Relaxed structures: Cmcm Nb2B3(111) on Fm-3m Cu(100)

2 cells of Nb2B3(111) on 14 of Cu(100), with [10-1] along [051]; the film is strained by +0.8% and −0.7% in the plane and +0.1% along its normal. The learned potential PET-MAD placed the film on the substrate, for up to three pairs of terminations. DFT then relaxed up to 6 Å on each side of the interface, with the rest of the substrate held and the rest of the film rigid, and the same atoms of each slab alone.

The interface (72 B, 98 Cu and 48 Nb atoms), relaxed in r2SCAN+rVV10:
218
Lattice="-7.5718 5.0479 0 -2.5239 -10.0957 0 0 0 38.4" pbc="T T F"
Cu -5.048 -7.573 6.792
Cu -2.524 -7.573 6.792
Cu -7.572 -5.049 6.792
Cu -5.048 -5.049 6.792
Cu -2.524 -5.049 6.792
Cu -7.572 -2.525 6.792
Cu -5.048 -2.525 6.792
Cu -2.524 -2.525 6.792
Cu -7.572 -0.001 6.792
Cu -5.048 -0.001 6.792
Cu -2.524 -0.001 6.792
Cu 0 -0.001 6.792
Cu -7.572 2.523 6.792
Cu -5.048 2.523 6.792
Cu -3.787 -8.835 8.51
Cu -6.311 -6.311 8.51
Cu -3.787 -6.311 8.51
Cu -8.834 -3.787 8.51
Cu -6.31 -3.787 8.51
Cu -3.787 -3.787 8.51
Cu -1.263 -3.787 8.51
Cu -8.834 -1.263 8.51
Cu -6.31 -1.263 8.51
Cu -3.787 -1.263 8.51
Cu -1.263 -1.263 8.51
Cu -6.31 1.261 8.51
Cu -3.787 1.261 8.51
Cu -6.311 3.784 8.51
Cu -2.523 -10.095 10.288
Cu -5.047 -7.571 10.288
Cu -2.523 -7.571 10.288
Cu -7.571 -5.047 10.288
Cu -5.047 -5.047 10.288
Cu -2.523 -5.047 10.288
Cu -7.571 -2.523 10.288
Cu -5.047 -2.523 10.288
Cu -2.523 -2.523 10.288
Cu -7.571 0.001 10.288
Cu -5.047 0.001 10.288
Cu -2.523 0.001 10.288
Cu -7.571 2.525 10.288
Cu -5.047 2.525 10.288
Cu -3.786 -8.834 12.042
Cu -6.31 -6.31 12.042
Cu -3.786 -6.31 12.042
Cu -8.834 -3.786 12.042
Cu -6.31 -3.786 12.042
Cu -3.786 -3.786 12.042
Cu -1.262 -3.786 12.042
Cu -8.834 -1.262 12.042
Cu -6.31 -1.262 12.042
Cu -3.786 -1.262 12.042
Cu -1.262 -1.262 12.042
Cu -6.31 1.262 12.042
Cu -3.786 1.262 12.042
Cu -6.31 3.786 12.042
Cu -5.081 -4.979 13.748
Cu -7.577 -4.999 13.829
Cu -2.48 -5.017 13.841
Cu -2.473 -2.551 13.83
Cu -7.557 -2.468 13.842
Cu -5.016 -2.445 13.793
Cu -5.08 -0.018 13.844
Cu -2.541 -0.043 13.823
Cu -5.035 2.435 13.797
Cu -7.606 2.463 13.846
Cu -7.574 5.004 13.828
Cu -5.072 -7.646 13.857
Cu -2.531 -7.56 13.857
Cu -7.56 0.005 13.874
Cu -3.907 -6.151 15.403
Cu -6.226 3.67 15.423
Cu -3.807 -9.005 15.537
Cu -6.325 -6.323 15.491
Cu -6.221 -3.611 15.516
Cu -8.87 -3.73 15.614
Cu -3.85 -3.667 15.571
Cu -3.59 -1.314 15.593
Cu -8.707 -1.21 15.653
Cu -6.495 1.23 15.726
Cu -1.178 -1.465 15.788
Cu -4.073 1.024 15.781
Cu -1.472 -3.9 15.929
Cu -6.027 -1.155 15.89
Cu -5.25 -7.7 17.037
Cu -2.804 -7.334 16.997
Cu -7.336 -4.885 17.035
Cu -7.162 4.589 17.275
Cu -7.469 -2.384 17.401
Cu -3.494 -4.889 17.496
Cu -5.251 2.654 17.538
Cu -1.856 0.132 17.684
Cu -4.078 -0.82 17.819
Cu -7.636 1.901 17.76
Cu -5.173 -3.1 18.052
Cu -8.851 -0.491 18.181
Cu -2.42 -2.668 18.274
Cu -6.303 -0.138 18.314
B -4.24 -7.917 18.757
B -8.125 -5.409 18.797
B -3.306 -6.457 18.92
Nb -5.718 -5.918 18.915
B -7.126 -3.931 18.914
Nb -9.483 -3.438 18.985
B -6.201 1.773 19.44
B -2.45 -0.768 19.495
Nb -3.808 1.283 19.634
B -1.451 0.711 19.706
B -5.232 3.226 19.673
Nb -7.627 3.798 19.717
B -1.978 -6.307 20.098
B -5.774 -3.78 20.054
Nb -3.495 -4.434 20.173
Nb -7.276 -1.922 20.181
B -2.135 -2.272 20.428
Nb -4.435 -1.633 20.399
B -5.905 0.266 20.412
Nb -8.203 0.922 20.39
B -6.444 -6.805 20.941
B -2.671 -9.327 20.988
Nb -4.048 -7.322 21.065
B -5.466 -5.297 21.149
Nb -7.834 -4.808 21.076
B -9.249 -2.769 21.181
B -0.794 -2.199 21.741
B -4.572 0.329 21.706
Nb -5.963 2.335 21.84
Nb -2.186 -0.189 21.851
B -3.586 1.827 21.937
B -7.376 4.352 21.972
Nb -1.833 -5.845 22.449
B -4.124 -5.2 22.351
Nb -5.621 -3.328 22.443
B -7.905 -2.674 22.365
Nb -2.759 -3.044 22.661
B -4.259 -1.168 22.727
Nb -6.542 -0.514 22.651
B -8.044 1.354 22.732
B -4.805 -8.224 23.18
B -8.586 -5.7 23.191
Nb -2.42 -8.734 23.306
Nb -6.201 -6.216 23.293
B -3.829 -6.717 23.397
B -7.614 -4.192 23.402
B -2.916 -1.075 23.988
B -6.699 1.449 23.988
Nb -0.533 -1.591 24.107
Nb -4.318 0.933 24.098
B -1.941 0.421 24.198
B -5.722 2.942 24.197
B -2.49 -6.638 24.621
B -6.276 -4.114 24.621
Nb -3.983 -4.747 24.704
Nb -7.769 -2.223 24.704
Nb -4.896 -1.94 24.922
Nb -8.682 0.584 24.922
B -2.604 -2.573 25.005
B -6.39 -0.049 25.005
B -3.155 -9.626 25.429
B -6.941 -7.102 25.429
Nb -4.569 -7.635 25.531
Nb -8.355 -5.111 25.531
B -2.181 -8.133 25.64
B -5.967 -5.609 25.64
B -1.266 -2.49 26.242
B -5.052 0.034 26.242
Nb -2.665 -0.463 26.351
Nb -6.45 2.061 26.351
B -0.293 -0.998 26.453
B -4.079 1.526 26.453
B -4.645 -5.52 26.872
B -8.431 -2.996 26.872
Nb -2.353 -6.161 26.954
Nb -6.139 -3.637 26.954
Nb -3.263 -3.346 27.164
Nb -7.049 -0.823 27.164
B -4.755 -1.464 27.252
B -8.541 1.059 27.252
B -2.784 1.579 27.701
B -6.57 4.102 27.701
Nb -2.937 -9.041 27.806
Nb -6.723 -6.517 27.806
B -4.341 -7.017 27.907
B -8.127 -4.493 27.907
B -3.417 -1.381 28.497
B -7.203 1.143 28.497
Nb -1.037 -1.885 28.585
Nb -4.823 0.639 28.585
B -2.43 0.114 28.715
B -6.216 2.638 28.715
B -2.994 -6.932 29.142
B -6.78 -4.408 29.142
Nb -4.48 -5.026 29.19
Nb -8.266 -2.502 29.19
Nb -1.627 -4.786 29.395
Nb -5.413 -2.263 29.395
B -3.11 -2.902 29.514
B -6.896 -0.378 29.514
Nb -5.088 -7.926 30.006
Nb -8.874 -5.402 30.006
B -1.149 0.166 30.111
B -4.935 2.69 30.111
B -2.706 -8.436 30.29
B -6.492 -5.912 30.29
Nb -3.203 -0.802 30.746
Nb -6.989 1.722 30.746
B -1.755 -2.768 30.926
B -0.77 -1.338 30.891
B -5.541 -0.244 30.926
B -4.556 1.186 30.891
B -5.067 -5.725 31.337
B -8.853 -3.201 31.337
Nb -2.824 -6.444 31.419
Nb -6.61 -3.92 31.419
Nb -3.737 -3.674 31.634
Nb -7.523 -1.15 31.634
B -1.479 -4.382 31.687
B -5.265 -1.858 31.687

The strained slab of Cmcm Nb2B3(111) alone (72 B and 48 Nb atoms), relaxed in r2SCAN+rVV10:
120
Lattice="-7.5718 5.0479 0 -2.5239 -10.0957 0 0 0 25.92" pbc="T T F"
B -4.321 -7.861 6.491
B -8.107 -5.337 6.491
B -3.408 -6.461 6.689
Nb -5.756 -5.907 6.696
B -7.193 -3.937 6.689
Nb -9.542 -3.383 6.696
B -1.492 0.659 7.125
B -5.277 3.183 7.126
B -2.436 -0.751 7.286
B -6.222 1.773 7.286
Nb -3.809 1.285 7.429
Nb -7.595 3.809 7.429
B -1.951 -6.207 7.589
B -5.737 -3.684 7.589
Nb -3.53 -4.454 7.941
Nb -7.316 -1.93 7.941
B -2.128 -2.304 8.022
B -5.914 0.22 8.022
Nb -4.41 -1.632 8.156
Nb -8.196 0.891 8.156
B -2.685 -9.322 8.675
B -6.471 -6.798 8.675
Nb -4.079 -7.328 8.832
Nb -7.865 -4.804 8.832
B -5.489 -5.303 8.895
B -9.275 -2.78 8.895
B -0.796 -2.207 9.45
B -4.582 0.317 9.45
Nb -2.176 -0.188 9.609
Nb -5.962 2.336 9.609
B -3.595 1.819 9.676
B -7.381 4.343 9.676
B -4.134 -5.209 10.087
B -7.92 -2.685 10.087
Nb -1.842 -5.852 10.163
Nb -5.628 -3.328 10.163
Nb -2.758 -3.052 10.381
Nb -6.544 -0.528 10.381
B -4.256 -1.169 10.465
B -8.042 1.355 10.465
B -4.81 -8.234 10.923
B -8.596 -5.71 10.923
Nb -2.427 -8.747 11.021
Nb -6.213 -6.223 11.021
B -3.837 -6.722 11.137
B -7.623 -4.198 11.137
B -2.915 -1.082 11.716
B -6.701 1.442 11.716
Nb -0.529 -1.599 11.834
Nb -4.315 0.925 11.834
B -1.941 0.415 11.936
B -5.727 2.939 11.936
B -2.496 -6.642 12.351
Nb -3.989 -4.751 12.435
B -6.282 -4.118 12.351
Nb -7.775 -2.227 12.435
Nb -1.116 -4.468 12.652
B -2.61 -2.577 12.736
Nb -4.902 -1.945 12.652
B -6.396 -0.053 12.736
B -3.161 -9.631 13.159
B -6.947 -7.107 13.159
Nb -4.575 -7.639 13.261
Nb -8.361 -5.115 13.261
B -2.187 -8.137 13.371
B -5.973 -5.614 13.371
B -1.272 -2.494 13.972
B -5.058 0.03 13.972
Nb -2.671 -0.468 14.082
Nb -6.457 2.056 14.082
B -0.299 -1.002 14.184
B -4.084 1.522 14.184
B -4.651 -5.525 14.603
B -8.437 -3.001 14.603
Nb -2.36 -6.165 14.685
Nb -6.145 -3.642 14.685
Nb -3.269 -3.351 14.894
Nb -7.055 -0.827 14.894
B -4.761 -1.469 14.983
B -8.547 1.055 14.983
B -2.79 1.574 15.431
B -6.576 4.098 15.431
Nb -2.943 -9.045 15.537
Nb -6.729 -6.521 15.537
B -4.348 -7.022 15.637
B -8.133 -4.498 15.637
B -3.424 -1.386 16.227
B -7.209 1.138 16.227
Nb -1.043 -1.889 16.316
Nb -4.829 0.635 16.316
B -2.436 0.11 16.445
B -6.222 2.634 16.445
B -3 -6.937 16.872
Nb -4.486 -5.031 16.921
B -6.786 -4.413 16.872
Nb -8.272 -2.507 16.921
Nb -1.633 -4.791 17.126
Nb -5.419 -2.267 17.126
B -3.116 -2.906 17.245
B -6.902 -0.382 17.245
Nb -5.094 -7.931 17.736
Nb -8.88 -5.407 17.736
B -1.155 0.161 17.842
B -4.941 2.685 17.842
B -2.712 -8.441 18.021
B -6.498 -5.917 18.021
Nb -3.209 -0.807 18.477
Nb -6.995 1.717 18.477
B -0.776 -1.342 18.622
B -4.562 1.182 18.622
B -1.761 -2.772 18.657
B -5.547 -0.248 18.657
Nb -2.83 -6.448 19.15
B -5.073 -5.729 19.067
Nb -6.616 -3.924 19.15
B -8.859 -3.205 19.067
B -1.485 -4.386 19.418
Nb -3.743 -3.679 19.364
B -5.271 -1.862 19.418
Nb -7.529 -1.155 19.364
